Relaxed structures: monolayer SnSe2 on Cd(0001)

The learned potential PET-MAD placed the sheet on the contact. DFT then relaxed the sheet and the contact's outer planes.

The sheet on a slab of the contact (Cd48Se14Sn7), relaxed in r2SCAN+rVV10:
69
Lattice="-1.9081 9.9147 0 -7.6324 -6.6098 0 0 0 29.227" pbc="T T F"
Cd -6.36 -5.508 7.204
Cd -5.406 -2.754 7.204
Cd -2.544 -2.203 7.204
Cd -7.314 -0.551 7.204
Cd -4.452 0 7.204
Cd -1.59 0.551 7.204
Cd -6.36 2.203 7.204
Cd -3.498 2.754 7.204
Cd -0.636 3.305 7.204
Cd -5.406 4.957 7.204
Cd -2.544 5.508 7.204
Cd -1.59 8.262 7.204
Cd -6.678 -3.856 10.082
Cd -3.816 -3.305 10.082
Cd -5.724 -1.102 10.082
Cd -2.862 -0.551 10.082
Cd 0 0 10.082
Cd -7.632 1.102 10.082
Cd -4.77 1.653 10.082
Cd -1.908 2.203 10.082
Cd -6.678 3.856 10.082
Cd -3.816 4.407 10.082
Cd -0.954 4.957 10.082
Cd -2.862 7.161 10.082
Cd -6.36 -5.508 12.899
Cd -5.406 -2.754 12.899
Cd -2.544 -2.203 12.899
Cd -7.314 -0.551 12.899
Cd -4.452 0 12.899
Cd -1.59 0.551 12.899
Cd -6.36 2.203 12.899
Cd -3.498 2.754 12.899
Cd -0.636 3.305 12.899
Cd -5.406 4.957 12.899
Cd -2.544 5.508 12.899
Cd -1.59 8.262 12.899
Cd -7.617 -6.597 15.73
Cd -3.807 4.414 15.669
Cd -2.852 7.17 15.717
Cd -4.761 1.643 15.768
Cd -1.896 2.208 15.777
Cd -7.628 1.108 15.939
Cd -6.663 3.874 15.859
Cd -6.664 -3.854 16.106
Cd -5.723 -1.099 16.097
Cd -2.846 -0.544 16.069
Cd -0.957 4.956 16.08
Cd -5.698 6.62 16.105
Se -1.609 -0.779 18.804
Se -7.281 2.535 18.787
Se -3.492 2.52 18.794
Se -5.384 5.836 18.849
Se -1.555 5.783 18.826
Se -7.292 -4.085 18.868
Se -5.404 -0.794 18.889
Sn -7.296 -1.883 20.523
Sn -3.466 -1.902 20.502
Sn -5.397 1.444 20.459
Sn -1.613 1.396 20.459
Sn -7.311 4.73 20.485
Sn -3.457 4.704 20.459
Sn -1.555 8.039 20.456
Se -7.32 -6.285 22.028
Se -7.287 0.338 22.046
Se -3.507 0.317 22.04
Se -5.383 3.637 22.027
Se -1.58 3.594 22.044
Se -3.455 6.904 22.028
Se -5.382 -2.995 22.068

The sheet on a slab of the contact (Cd60Se14Sn7), relaxed in r2SCAN+rVV10:
81
Lattice="-1.9081 9.9147 0 -7.6324 -6.6098 0 0 0 32.1827" pbc="T T F"
Cd -6.678 -3.856 7.337
Cd -3.816 -3.305 7.337
Cd -5.724 -1.102 7.337
Cd -2.862 -0.551 7.337
Cd 0 0 7.337
Cd -7.632 1.102 7.337
Cd -4.77 1.653 7.337
Cd -1.908 2.203 7.337
Cd -6.678 3.856 7.337
Cd -3.816 4.407 7.337
Cd -0.954 4.957 7.337
Cd -2.862 7.161 7.337
Cd -6.36 -5.508 10.162
Cd -5.406 -2.754 10.162
Cd -2.544 -2.203 10.162
Cd -7.314 -0.551 10.162
Cd -4.452 0 10.162
Cd -1.59 0.551 10.162
Cd -6.36 2.203 10.162
Cd -3.498 2.754 10.162
Cd -0.636 3.305 10.162
Cd -5.406 4.957 10.162
Cd -2.544 5.508 10.162
Cd -1.59 8.262 10.162
Cd -6.678 -3.856 12.979
Cd -3.816 -3.305 12.979
Cd -5.724 -1.102 12.979
Cd -2.862 -0.551 12.979
Cd 0 0 12.979
Cd -7.632 1.102 12.979
Cd -4.77 1.653 12.979
Cd -1.908 2.203 12.979
Cd -6.678 3.856 12.979
Cd -3.816 4.407 12.979
Cd -0.954 4.957 12.979
Cd -2.862 7.161 12.979
Cd -6.36 -5.508 15.816
Cd -5.406 -2.754 15.816
Cd -2.544 -2.203 15.816
Cd -7.314 -0.551 15.816
Cd -4.452 0 15.816
Cd -1.59 0.551 15.816
Cd -6.36 2.203 15.816
Cd -3.498 2.754 15.816
Cd -0.636 3.305 15.816
Cd -5.406 4.957 15.816
Cd -2.544 5.508 15.816
Cd -1.59 8.262 15.816
Cd -9.521 3.314 18.55
Cd -6.653 -3.847 18.55
Cd -5.709 -1.089 18.596
Cd -2.849 -0.521 18.551
Cd -7.617 1.105 18.588
Cd -2.852 7.166 18.75
Cd -3.807 4.414 18.936
Cd -3.809 -3.274 18.985
Cd -8.558 -1.645 18.975
Cd -4.756 1.653 18.983
Cd -1.873 2.208 18.975
Cd -6.676 3.859 18.956
Se -7.426 -2.057 21.707
Se -3.57 -2.064 21.701
Se -5.481 1.263 21.745
Se -1.666 1.266 21.728
Se -7.374 4.513 21.729
Se -1.697 7.854 21.697
Se -3.589 4.541 21.793
Sn -7.432 0.122 23.349
Sn -5.461 -3.154 23.362
Sn -3.595 0.168 23.372
Sn -9.292 3.434 23.35
Sn -1.655 3.438 23.393
Sn -5.491 3.45 23.414
Sn -3.585 6.768 23.369
Se -7.373 -4.282 24.923
Se -5.506 -0.945 24.918
Se -1.675 -0.94 24.918
Se -7.41 2.322 24.931
Se -1.686 5.651 24.94
Se -3.572 2.348 24.959
Se -5.478 5.664 24.952
